Relaxed structures from a DFT study of N on O's site in amorphous In-Ga-Zn oxide (In:Ga:Zn = 1:2:1)

They can include metastable forms and reference structures, such as a clean host or a free molecule. Learned potentials proposed many of the starting structures, and made any amorphous part.

A periodic cell (Ga36In18NO98Zn18, charge +1), relaxed in r2SCAN:
171
Lattice="13.0268 0 0 0 13.0268 0 0 0 13.0268" pbc="T T T"
Ga 1.11 2.879 0.01
Ga 3.36 8.171 0.04
O 12.679 3.973 0.088
O 8.504 12.972 0.146
Ga 10.333 8.086 0.417
O 8.033 5.453 0.561
O 4.861 9.041 0.568
Ga 8.6 1.617 0.74
O 6.977 2.557 0.664
O 10.196 9.947 0.729
Ga 11.984 10.327 0.681
O 12.35 8.446 0.751
O 0.262 11.707 0.767
Ga 11.196 3.265 0.972
Zn 8.777 11.281 1.065
Ga 12.937 0.454 1.246
Ga 1.412 5.847 1.167
O 2.111 4.109 1.3
O 4.128 2.236 1.467
O 2.91 6.983 1.499
O 7.342 9.948 1.684
O 11.665 1.698 1.826
Ga 9.04 5.637 2.05
O 10.535 4.556 2.14
O 9.648 7.419 2.088
O 1.521 0.999 2.189
Zn 5.635 8.979 2.346
Ga 3.63 3.848 2.357
O 5.403 4.461 2.44
O 0.257 6.177 2.509
In 3.613 0.362 2.568
O 8.572 1.787 2.598
In 6.454 2.373 2.711
O 6.909 7.506 2.724
Zn 12.71 8.127 2.721
Ga 8.354 8.679 2.692
O 12.103 10.212 2.692
O 3.105 11.398 2.704
O 9.736 12.036 2.699
O 5.705 0.343 2.933
In 1.031 11.068 2.911
N 0.586 0.255 3.226
Ga 2.743 7.784 3.156
O 1.384 8.986 3.163
Ga 6.361 5.842 3.263
O 8.072 5.107 3.614
In 11.77 5.291 3.646
O 4.244 8.691 3.567
Ga 10.613 10.711 3.614
Ga 9.271 0.484 3.69
Zn 12.184 1.613 3.726
O 9.233 9.536 4.088
O 3.125 3.858 4.176
O 12.455 3.439 4.309
O 12.032 7.198 4.55
Ga 6.128 12.519 4.518
O 3.343 0.803 4.563
In 3.469 10.308 4.58
O 10.782 0.737 4.731
O 6.11 2.692 4.747
O 2.364 6.764 4.652
O 5.48 6.224 4.779
O 5.516 10.837 4.81
O 7.865 0.145 4.851
Zn 1.294 3.769 4.931
Zn 3.736 5.473 5.146
O 1.574 11.104 5.091
Zn 4.254 2.369 5.178
In 1.508 0.194 5.359
Ga 8.57 4.603 5.393
Ga 0.7 7.023 5.438
O 11.255 10.985 5.363
O 10.388 5.096 5.477
O 8.654 2.818 5.757
Ga 7.191 1.63 5.896
O 1.11 2.172 6.011
Zn 11.667 3.559 6.124
O 0.566 5.262 6.066
Zn 10.825 6.98 6.115
O 5.722 0.322 6.171
In 9.55 10.189 6.31
Ga 11.228 12.974 6.367
Ga 6.066 6.441 6.5
O 0.53 8.44 6.528
O 3.702 9.196 6.467
In 5.883 9.875 6.653
In 0.169 10.458 6.652
O 7.552 5.391 6.766
O 9.518 8.228 6.845
O 12.99 12.589 6.832
O 7.683 10.882 6.942
O 4.362 5.756 7.043
O 11.212 1.74 7.202
O 4.071 2.365 7.152
Zn 3.232 7.371 7.303
O 2.684 0.185 7.376
O 6.253 7.995 7.436
O 9.991 12.104 7.446
Ga 4.501 0.504 7.485
Ga 2.182 2.153 7.487
Zn 9.363 2.305 7.514
O 7.752 1.151 7.724
Ga 8.234 12.377 7.929
O 12.232 3.989 7.994
Ga 0.794 5.052 8.001
O 2.231 3.881 8.115
O 11.382 6.799 8.106
O 1.592 6.719 8.182
Ga 3.333 9.885 8.225
Zn 4.305 4.176 8.267
O 11.936 9.792 8.268
O 1.686 10.597 8.315
O 4.908 10.864 8.262
Zn 12.986 8.072 8.469
Ga 12.324 2.228 8.63
Ga 9.901 7.891 8.618
O 9.254 3.734 8.749
Zn 10.718 5.1 8.822
O 6.049 3.522 8.91
O 1.028 1.675 8.976
In 7.518 5.005 8.992
In 1.48 12.557 8.996
O 3.653 8.266 9.112
O 5.017 0.381 9.231
Zn 5.618 7.968 9.389
O 8.934 6.569 9.486
O 7.797 12.016 9.661
In 6.525 1.736 9.772
O 9.777 9.327 9.794
Zn 6.113 11.048 9.761
O 3.56 4.952 10.02
O 0.74 4.952 10.078
O 6.16 6.255 10.085
In 11.454 10.698 10.056
O 11.432 1.928 10.203
Zn 2.117 3.584 10.175
In 2.212 6.748 10.228
O 12.927 12.256 10.262
O 0.292 7.729 10.433
O 6.602 9.222 10.533
O 10.725 4.746 10.744
O 8.252 1.371 10.811
In 9.631 2.942 10.779
O 2.542 12.347 10.87
Ga 8.415 9.252 11.002
Ga 4.261 12.935 10.956
Ga 4.832 5.608 11.139
Ga 11.992 0.498 11.197
O 7.926 4.299 11.181
O 10.515 12.343 11.177
Ga 8.637 12.564 11.319
O 5.326 11.579 11.496
O 5.048 1.477 11.555
In 12.432 5.554 11.577
In 9.12 6.057 11.602
O 3.751 7.017 11.697
O 12.529 10.096 11.813
O 2.53 2.777 11.916
Zn 1.321 11.164 11.897
O 8.162 10.788 12.02
Ga 0.392 8.384 12.18
O 8.745 8.007 12.295
O 5.204 4.325 12.441
O 1.031 6.51 12.543
O 1.997 9.299 12.517
O 0.108 1.23 12.568
Ga 4.276 2.686 12.64
O 10.896 6.534 12.632
In 6.251 10.131 12.627
Ga 7.033 4.144 12.808
O 9.841 2.699 12.912

A periodic cell (Ga36In18NO98Zn18, charge +1), relaxed in HSE06:
171
Lattice="13.0268 0 0 0 13.0268 0 0 0 13.0268" pbc="T T T"
Ga 1.111 2.887 0.008
Ga 3.356 8.169 0.035
O 12.674 3.964 0.089
O 8.518 12.974 0.124
Ga 10.33 8.089 0.409
O 4.866 9.033 0.537
O 8.045 5.442 0.566
Ga 8.591 1.613 0.73
O 6.976 2.563 0.666
O 10.201 9.945 0.718
Ga 11.988 10.32 0.691
O 12.346 8.443 0.759
O 0.25 11.713 0.774
Ga 11.194 3.261 0.976
Zn 8.776 11.277 1.052
Ga 12.943 0.455 1.244
Ga 1.414 5.849 1.178
O 2.111 4.111 1.303
O 4.11 2.231 1.462
O 2.9 6.998 1.504
O 7.335 9.936 1.661
O 11.68 1.698 1.821
O 10.548 4.565 2.141
Ga 9.046 5.636 2.053
O 9.637 7.419 2.07
O 1.502 0.973 2.221
Zn 5.621 8.951 2.318
Ga 3.631 3.84 2.357
O 5.401 4.454 2.435
O 0.259 6.165 2.519
In 3.597 0.358 2.578
O 8.554 1.763 2.585
In 6.448 2.351 2.701
O 6.9 7.494 2.708
Zn 12.712 8.119 2.722
Ga 8.34 8.671 2.674
O 12.097 10.222 2.691
O 3.081 11.409 2.713
O 9.71 12.019 2.704
O 5.68 0.341 2.929
In 1.016 11.076 2.935
N 0.597 0.253 3.239
Ga 2.726 7.804 3.156
O 1.369 8.999 3.16
Ga 6.364 5.83 3.256
O 8.08 5.122 3.62
O 4.227 8.714 3.551
Ga 10.598 10.696 3.607
Ga 9.251 0.467 3.684
Zn 12.171 1.607 3.725
In 11.779 5.281 3.653
O 9.215 9.521 4.07
O 3.129 3.865 4.171
O 12.453 3.439 4.316
Ga 6.099 12.536 4.525
O 3.336 0.797 4.564
O 12.041 7.173 4.557
In 3.467 10.316 4.581
O 10.759 0.733 4.719
O 6.103 2.675 4.723
O 2.36 6.784 4.653
O 7.839 0.152 4.838
O 5.493 6.222 4.771
O 5.492 10.859 4.834
Zn 1.295 3.761 4.933
Zn 3.738 5.494 5.125
O 1.585 11.101 5.103
Zn 4.248 2.364 5.18
In 1.508 0.189 5.359
Ga 8.571 4.614 5.399
O 11.224 10.966 5.353
O 10.386 5.097 5.481
Ga 0.702 7.022 5.454
O 8.633 2.834 5.767
Ga 7.187 1.634 5.887
O 1.128 2.164 6.006
Zn 11.662 3.562 6.129
O 0.588 5.258 6.075
Zn 10.829 6.983 6.124
O 5.705 0.347 6.17
In 9.524 10.189 6.285
Ga 11.214 12.967 6.347
Ga 6.068 6.441 6.492
O 0.503 8.445 6.529
O 3.704 9.206 6.468
In 5.875 9.884 6.655
In 0.178 10.463 6.671
O 7.55 5.397 6.771
O 12.974 12.58 6.781
O 9.539 8.248 6.858
O 7.675 10.882 6.929
O 4.367 5.754 7.026
O 11.198 1.74 7.194
O 4.057 2.377 7.155
Zn 3.249 7.371 7.31
O 2.688 0.194 7.4
O 6.243 8.002 7.411
O 9.976 12.101 7.413
Ga 4.5 0.531 7.495
Ga 2.166 2.14 7.498
Zn 9.346 2.307 7.518
O 7.746 1.142 7.709
Ga 8.233 12.374 7.917
O 12.239 3.985 8
Ga 0.804 5.045 8.007
O 11.377 6.803 8.119
O 2.218 3.854 8.154
O 1.597 6.714 8.174
Ga 3.345 9.886 8.224
Zn 4.309 4.179 8.26
O 11.975 9.817 8.301
O 1.712 10.622 8.309
O 4.926 10.842 8.278
Zn 12.984 8.075 8.478
Ga 12.307 2.218 8.621
Ga 9.9 7.889 8.626
O 9.254 3.731 8.763
Zn 10.726 5.096 8.838
O 6.06 3.521 8.921
O 0.993 1.636 8.952
In 7.525 5 9
In 1.506 12.554 9.03
O 3.661 8.267 9.109
O 5.033 0.386 9.234
Zn 5.637 7.97 9.377
O 8.939 6.56 9.489
O 7.816 12.014 9.651
In 6.528 1.741 9.775
O 9.798 9.315 9.81
Zn 6.136 11.046 9.771
O 3.57 4.978 10.003
O 0.74 4.977 10.088
O 6.162 6.25 10.077
In 11.476 10.689 10.082
O 11.427 1.92 10.201
Zn 2.131 3.629 10.196
In 2.219 6.767 10.211
O 12.957 12.243 10.296
O 0.339 7.755 10.437
O 6.618 9.218 10.536
O 8.255 1.375 10.793
In 9.633 2.942 10.786
O 10.732 4.736 10.759
O 2.566 12.349 10.886
Ga 8.428 9.251 11.006
Ga 4.283 12.933 10.961
Ga 4.834 5.617 11.134
Ga 12.009 0.499 11.189
O 7.939 4.308 11.191
O 10.531 12.344 11.156
Ga 8.654 12.564 11.302
O 5.344 11.582 11.505
O 5.044 1.484 11.551
In 12.436 5.542 11.591
In 9.129 6.058 11.598
O 3.733 7.006 11.699
O 12.53 10.086 11.831
O 2.533 2.798 11.921
Zn 1.327 11.162 11.918
O 8.161 10.789 12.01
Ga 0.396 8.378 12.192
O 8.745 7.999 12.289
O 5.21 4.325 12.427
O 1.996 9.297 12.53
O 0.118 1.239 12.572
Ga 4.278 2.689 12.641
O 1.01 6.508 12.563
O 10.905 6.563 12.589
In 6.259 10.126 12.617
Ga 7.036 4.15 12.809
O 9.84 2.694 12.919

A periodic cell (Ga36In18NO98Zn18, net moment 1 μB), relaxed in r2SCAN:
171
Lattice="13.0268 0 0 0 13.0268 0 0 0 13.0268" pbc="T T T"
Ga 3.336 8.25 0.02
O 8.5 12.952 0.132
Ga 1.27 2.683 0.207
O 12.818 3.847 0.151
Ga 10.374 8.072 0.368
O 8.089 5.417 0.511
O 6.999 2.55 0.603
O 4.824 9.127 0.553
Ga 8.614 1.607 0.713
O 10.175 9.928 0.7
Ga 11.961 10.324 0.733
O 12.352 8.449 0.754
O 0.287 11.643 0.829
Ga 11.267 3.167 0.939
Ga 1.447 5.893 1.124
Zn 8.787 11.275 1.068
Ga 0.001 0.449 1.313
O 2.256 4.237 1.262
O 1.688 1.319 1.412
O 4.271 2.349 1.475
O 2.891 7.078 1.48
O 7.327 9.946 1.608
O 11.634 1.637 1.858
Ga 9.087 5.586 2.009
O 9.673 7.363 1.997
O 10.585 4.511 2.079
Ga 3.708 3.966 2.34
Zn 5.638 8.987 2.309
In 3.439 0.488 2.432
O 5.473 4.539 2.41
O 0.277 6.19 2.47
O 8.511 1.744 2.568
In 6.375 2.332 2.621
O 6.904 7.506 2.601
Ga 8.374 8.646 2.586
Zn 12.671 8.125 2.732
O 3.016 11.505 2.727
O 9.677 11.973 2.743
O 12.025 10.169 2.752
O 5.56 0.334 2.882
In 0.966 11.038 2.966
Ga 2.723 7.817 3.161
O 1.339 8.982 3.229
Ga 6.415 5.881 3.253
N 0.284 0.079 3.389
O 4.229 8.741 3.519
O 8.129 5.158 3.605
In 11.8 5.269 3.59
Ga 9.212 0.45 3.669
Zn 12.093 1.621 3.743
Ga 10.508 10.626 3.702
O 9.214 9.379 4.009
O 3.158 3.938 4.155
O 12.495 3.437 4.272
O 3.113 0.99 4.4
Ga 6.063 12.538 4.44
O 12.047 7.153 4.535
In 3.494 10.352 4.56
O 10.674 0.766 4.749
O 6.056 2.69 4.667
O 2.385 6.807 4.684
O 7.782 0.157 4.812
O 5.532 6.294 4.767
O 5.543 10.839 4.798
Zn 1.339 3.749 4.892
Zn 4.212 2.366 5.134
Zn 3.789 5.518 5.126
O 1.621 11.11 5.14
In 1.421 0.216 5.351
Ga 8.601 4.615 5.375
O 11.189 11.013 5.42
O 10.42 5.08 5.466
Ga 0.703 7.004 5.453
O 8.596 2.829 5.718
Ga 7.128 1.651 5.835
O 1.058 2.212 6.042
O 5.615 0.351 6.087
Zn 11.761 3.595 6.117
O 0.584 5.232 6.062
Zn 10.811 6.98 6.076
O 3.732 9.192 6.426
Ga 11.2 13.005 6.355
Ga 6.112 6.457 6.495
O 0.408 8.434 6.52
In 5.991 9.902 6.627
In 0.199 10.478 6.625
O 7.583 5.393 6.763
In 9.855 10.207 6.823
O 12.955 12.597 6.838
O 9.506 8.187 6.856
O 4.409 5.756 7.027
O 7.814 10.851 7.01
O 11.21 1.793 7.133
O 4.032 2.372 7.109
O 2.647 0.178 7.339
Zn 3.277 7.376 7.258
Zn 9.344 2.31 7.447
O 6.284 8.016 7.424
Ga 4.46 0.512 7.462
Ga 2.153 2.151 7.502
O 10.016 12.253 7.592
O 7.687 1.176 7.664
Ga 8.198 12.427 7.92
O 12.269 3.982 8.017
Ga 0.824 5.051 8.009
O 1.627 6.723 8.111
O 11.389 6.77 8.121
O 11.758 9.88 8.133
O 2.237 3.856 8.19
Ga 3.35 9.9 8.154
O 4.923 10.891 8.191
Zn 4.29 4.183 8.263
O 1.679 10.577 8.283
Zn 12.961 8.062 8.427
Ga 12.303 2.192 8.6
Ga 9.858 7.774 8.618
O 9.261 3.708 8.725
Zn 10.756 5.045 8.84
O 6.017 3.496 8.911
O 0.992 1.63 8.951
In 7.506 4.952 8.992
In 1.449 12.541 8.988
O 3.676 8.292 9.068
O 4.933 0.409 9.218
Zn 5.626 7.97 9.356
O 8.937 6.479 9.501
O 7.687 12.106 9.644
O 9.717 9.297 9.706
Zn 6.067 11.046 9.74
In 6.492 1.7 9.77
O 3.566 5.04 10.001
O 11.356 1.831 10.112
O 0.752 5.043 10.068
O 6.175 6.263 10.061
In 11.415 10.662 10.054
In 2.229 6.842 10.181
O 12.882 12.193 10.22
Zn 2.134 3.68 10.252
O 0.41 7.939 10.327
O 6.581 9.228 10.509
O 8.212 1.371 10.828
In 9.629 2.89 10.751
O 10.766 4.661 10.761
O 2.495 12.359 10.869
Ga 8.392 9.227 10.975
Ga 4.209 12.955 10.957
O 7.942 4.278 11.141
Ga 4.833 5.672 11.135
O 10.44 12.286 11.097
Ga 11.918 0.431 11.178
Ga 8.595 12.554 11.296
O 5.282 11.588 11.465
O 5.043 1.472 11.562
In 9.169 6.007 11.6
In 12.479 5.376 11.666
O 3.757 7.087 11.688
O 12.448 10.094 11.828
O 2.551 2.805 11.916
Zn 1.256 11.211 11.946
O 8.15 10.777 11.966
Ga 0.362 8.406 12.139
O 8.786 7.979 12.239
O 5.226 4.36 12.401
O 12.908 1.113 12.548
O 1.006 6.548 12.493
O 10.973 6.555 12.529
O 1.953 9.343 12.511
Ga 4.29 2.728 12.621
In 6.243 10.175 12.614
Ga 7.047 4.138 12.763
O 9.865 2.679 12.891

A periodic cell (Ga36In18NO98Zn18, net moment 1 μB), relaxed in HSE06:
171
Lattice="13.0268 0 0 0 13.0268 0 0 0 13.0268" pbc="T T T"
Ga 3.358 8.228 0.018
O 8.501 12.95 0.112
O 12.835 3.824 0.154
Ga 10.381 8.091 0.342
Ga 1.384 2.839 0.354
O 8.115 5.416 0.518
O 4.843 9.106 0.537
O 6.993 2.555 0.609
O 10.207 9.953 0.625
Ga 8.606 1.6 0.703
O 12.362 8.469 0.717
Ga 11.99 10.336 0.713
Ga 11.272 3.156 0.933
O 0.334 11.624 0.868
Zn 8.796 11.268 1.048
Ga 1.442 5.954 1.151
Ga 13.014 0.458 1.251
O 1.668 1.337 1.389
O 2.256 4.295 1.354
O 4.254 2.367 1.488
O 2.898 7.099 1.496
O 7.335 9.937 1.589
O 11.651 1.648 1.86
Ga 9.113 5.597 2.008
O 9.678 7.379 1.965
O 10.611 4.526 2.075
Zn 5.638 8.975 2.298
In 3.415 0.497 2.444
Ga 3.745 3.979 2.382
O 5.496 4.547 2.414
O 0.242 6.218 2.463
O 8.496 1.713 2.556
In 6.38 2.301 2.619
O 6.905 7.502 2.597
Ga 8.369 8.64 2.568
Zn 12.661 8.147 2.728
O 12.016 10.165 2.736
O 3.009 11.526 2.74
O 9.66 11.954 2.744
O 5.532 0.335 2.882
In 0.961 11.05 2.974
Ga 2.719 7.851 3.171
O 1.331 9.001 3.214
Ga 6.439 5.881 3.261
N 0.293 0.081 3.389
O 4.221 8.775 3.515
O 8.157 5.181 3.612
In 11.808 5.266 3.602
Ga 9.201 0.428 3.665
Zn 12.086 1.626 3.737
Ga 10.502 10.611 3.693
O 9.212 9.361 3.985
O 3.18 3.947 4.177
O 12.508 3.447 4.277
O 3.092 1.006 4.396
Ga 6.039 12.553 4.447
O 6.058 2.67 4.648
O 12.057 7.133 4.559
In 3.492 10.369 4.569
O 10.662 0.755 4.735
O 2.376 6.809 4.662
O 7.761 0.159 4.8
O 5.553 6.295 4.769
O 5.524 10.861 4.826
Zn 1.351 3.746 4.909
Zn 4.216 2.357 5.147
Zn 3.796 5.548 5.125
O 1.628 11.11 5.143
In 1.413 0.215 5.347
Ga 8.608 4.62 5.384
O 11.168 10.987 5.408
O 10.424 5.071 5.474
Ga 0.71 6.999 5.466
O 8.582 2.84 5.73
Ga 7.131 1.651 5.829
O 1.065 2.206 6.045
O 5.595 0.373 6.088
Zn 11.774 3.587 6.127
O 0.612 5.231 6.081
Zn 10.81 6.967 6.09
Ga 11.189 13 6.339
O 3.732 9.194 6.426
Ga 6.12 6.457 6.497
O 0.451 8.438 6.524
In 5.986 9.909 6.632
In 0.205 10.476 6.633
O 7.584 5.392 6.769
In 9.852 10.198 6.813
O 12.941 12.582 6.777
O 9.512 8.186 6.867
O 4.418 5.758 7.025
O 7.811 10.835 7.016
O 11.204 1.788 7.126
O 4.018 2.374 7.118
Zn 3.287 7.375 7.281
O 2.637 0.183 7.355
O 6.275 8.023 7.406
Ga 4.445 0.524 7.468
Ga 2.137 2.143 7.514
Zn 9.337 2.309 7.456
O 7.686 1.162 7.649
O 9.999 12.241 7.56
Ga 8.193 12.416 7.911
O 12.279 3.969 8.031
Ga 0.836 5.033 8.027
O 1.633 6.706 8.125
O 11.389 6.764 8.132
Ga 3.35 9.898 8.146
O 11.752 9.851 8.113
O 2.236 3.836 8.225
O 4.922 10.881 8.192
Zn 4.294 4.178 8.267
O 1.691 10.594 8.277
Zn 12.967 8.047 8.422
Ga 12.285 2.17 8.606
Ga 9.861 7.766 8.623
O 9.26 3.705 8.739
O 0.975 1.62 8.947
O 6.028 3.483 8.931
Zn 10.769 5.032 8.863
In 7.515 4.938 9.002
In 1.445 12.539 9.005
O 3.676 8.297 9.071
O 4.909 0.417 9.226
Zn 5.636 7.966 9.345
O 8.948 6.464 9.503
O 7.644 12.138 9.632
O 9.728 9.277 9.723
Zn 6.056 11.035 9.748
In 6.487 1.679 9.765
O 3.572 5.038 10.002
O 6.17 6.249 10.038
In 11.427 10.634 10.03
O 12.755 12.241 10.012
O 11.299 1.817 10.091
O 0.755 5.052 10.092
In 2.237 6.835 10.18
Zn 2.136 3.691 10.288
O 0.441 7.946 10.329
O 6.586 9.222 10.505
O 8.198 1.38 10.828
In 9.62 2.894 10.764
O 10.778 4.649 10.787
O 2.462 12.366 10.893
Ga 8.393 9.228 10.978
O 10.386 12.221 11.042
Ga 4.189 12.945 10.961
Ga 11.84 0.375 11.116
Ga 4.844 5.662 11.127
O 7.957 4.295 11.155
Ga 8.574 12.551 11.279
O 5.231 11.558 11.464
O 5.028 1.451 11.571
In 9.186 6.012 11.596
In 12.488 5.369 11.685
O 3.756 7.062 11.689
O 12.527 10.156 11.801
O 2.577 2.875 11.983
O 8.112 10.778 11.953
Zn 1.335 11.192 12.034
Ga 0.383 8.422 12.126
O 8.787 7.975 12.23
O 5.253 4.361 12.397
O 12.771 0.981 12.514
O 1.005 6.548 12.508
O 10.99 6.591 12.482
O 1.985 9.323 12.523
Ga 4.33 2.728 12.631
In 6.232 10.173 12.604
Ga 7.07 4.146 12.775
O 9.85 2.692 12.905

A periodic cell (Ga36In18NO98Zn18, charge -1), relaxed in r2SCAN:
171
Lattice="13.0268 0 0 0 13.0268 0 0 0 13.0268" pbc="T T T"
Ga 3.365 8.253 0.008
O 12.832 3.764 0.056
O 8.479 12.954 0.142
Ga 10.385 8.09 0.349
O 8.087 5.426 0.529
O 7.015 2.554 0.611
O 4.853 9.12 0.553
O 10.202 9.959 0.615
Ga 8.623 1.61 0.728
O 12.365 8.469 0.68
Ga 11.988 10.345 0.713
Ga 11.299 3.158 0.946
O 0.338 11.61 0.859
Ga 1.498 5.895 1.1
Zn 8.81 11.277 1.069
O 1.788 1.27 1.221
O 2.394 4.323 1.214
Ga 0.119 0.408 1.488
O 4.291 2.36 1.513
O 2.883 7.147 1.472
O 7.344 9.954 1.613
O 11.713 1.642 1.846
Ga 9.123 5.602 2.004
O 9.681 7.394 1.986
O 10.613 4.516 2.071
Zn 5.644 8.996 2.32
Ga 3.738 3.997 2.355
O 5.519 4.538 2.43
O 0.264 6.179 2.409
In 3.379 0.474 2.458
O 8.505 1.731 2.58
In 6.351 2.3 2.615
O 6.911 7.518 2.616
Ga 8.378 8.654 2.604
Zn 12.665 8.103 2.684
O 11.987 10.087 2.724
O 3.004 11.47 2.746
O 9.686 11.975 2.746
O 5.538 0.308 2.876
In 0.907 11.039 3.065
Ga 2.72 7.854 3.159
Ga 6.449 5.883 3.265
O 1.304 8.972 3.277
N 0.311 0.025 3.397
O 4.24 8.745 3.534
O 8.174 5.191 3.619
In 11.844 5.23 3.598
Ga 9.192 0.435 3.687
Ga 10.523 10.627 3.699
Zn 12.079 1.497 3.761
O 9.205 9.399 4.027
O 3.171 3.939 4.176
O 12.489 3.38 4.271
O 3.19 0.961 4.45
O 12.047 7.13 4.515
Ga 6.027 12.551 4.453
In 3.505 10.371 4.562
O 6.07 2.669 4.673
O 2.394 6.806 4.659
O 7.758 0.143 4.818
O 10.594 0.803 4.815
O 5.553 6.294 4.776
O 5.553 10.836 4.812
Zn 1.335 3.74 4.887
Zn 3.797 5.533 5.125
Zn 4.225 2.387 5.152
O 1.664 11.107 5.208
In 1.392 0.237 5.259
Ga 8.617 4.616 5.388
Ga 0.711 7.028 5.417
O 11.184 11.012 5.419
O 10.437 5.055 5.483
O 8.587 2.837 5.749
Ga 7.134 1.638 5.851
O 1.063 2.212 6.042
O 0.59 5.253 6.028
O 5.633 0.327 6.134
Zn 11.748 3.517 6.102
Zn 10.83 6.957 6.073
O 3.742 9.184 6.439
Ga 11.199 12.989 6.362
Ga 6.123 6.466 6.504
O 0.405 8.442 6.5
In 5.98 9.907 6.643
In 0.212 10.496 6.644
O 7.592 5.399 6.774
O 9.513 8.167 6.846
In 9.844 10.19 6.8
O 12.962 12.609 6.815
O 4.42 5.764 7.03
O 7.809 10.834 7.038
O 4.052 2.373 7.131
O 11.209 1.771 7.177
Zn 3.282 7.375 7.269
O 2.643 0.194 7.368
O 6.291 8.021 7.44
Ga 4.455 0.505 7.485
Ga 2.162 2.147 7.49
Zn 9.345 2.303 7.469
O 10.013 12.224 7.604
O 7.699 1.169 7.679
Ga 8.199 12.418 7.934
O 12.273 3.975 7.991
Ga 0.816 5.062 7.965
O 2.242 3.884 8.125
O 1.623 6.733 8.104
O 11.389 6.761 8.121
O 11.754 9.849 8.115
Ga 3.342 9.897 8.161
O 4.905 10.907 8.199
Zn 4.296 4.181 8.253
O 1.676 10.575 8.32
Zn 12.961 8.064 8.405
Ga 12.316 2.194 8.623
Ga 9.86 7.771 8.613
O 9.259 3.713 8.738
Zn 10.772 5.031 8.831
O 6.018 3.499 8.934
O 1.023 1.685 8.985
In 7.509 4.957 9
In 1.45 12.557 8.995
O 3.672 8.293 9.08
O 4.905 0.422 9.257
Zn 5.619 7.969 9.371
O 8.921 6.498 9.509
O 9.717 9.302 9.7
O 7.658 12.123 9.658
In 6.465 1.707 9.816
Zn 6.038 11.063 9.755
O 0.735 5.046 10.042
O 3.556 5.035 9.986
In 11.421 10.668 10.023
O 12.728 12.305 9.972
O 6.166 6.258 10.066
O 11.364 1.891 10.152
Zn 2.113 3.669 10.174
In 2.213 6.822 10.184
O 0.397 7.94 10.309
O 6.572 9.241 10.508
O 8.206 1.383 10.84
In 9.619 2.913 10.774
O 10.761 4.688 10.755
O 2.442 12.391 10.916
Ga 8.386 9.238 10.965
Ga 4.172 12.979 10.998
Ga 11.872 0.415 11.137
Ga 4.823 5.652 11.131
O 10.413 12.271 11.111
O 7.932 4.289 11.163
Ga 8.578 12.563 11.307
O 5.231 11.585 11.478
O 5.005 1.486 11.617
In 9.167 6.012 11.608
In 12.485 5.377 11.673
O 3.763 7.08 11.679
O 2.522 2.787 11.828
O 12.533 10.184 11.782
O 8.136 10.784 11.962
Ga 0.39 8.442 12.101
Zn 1.341 11.227 12.083
O 8.797 7.99 12.224
O 5.21 4.351 12.405
O 12.918 0.979 12.52
O 1.02 6.557 12.469
O 1.996 9.345 12.484
O 10.959 6.522 12.577
In 6.245 10.201 12.625
Ga 4.208 2.75 12.669
Ga 7.029 4.147 12.789
Ga 1.115 2.406 12.936
O 9.883 2.669 12.905
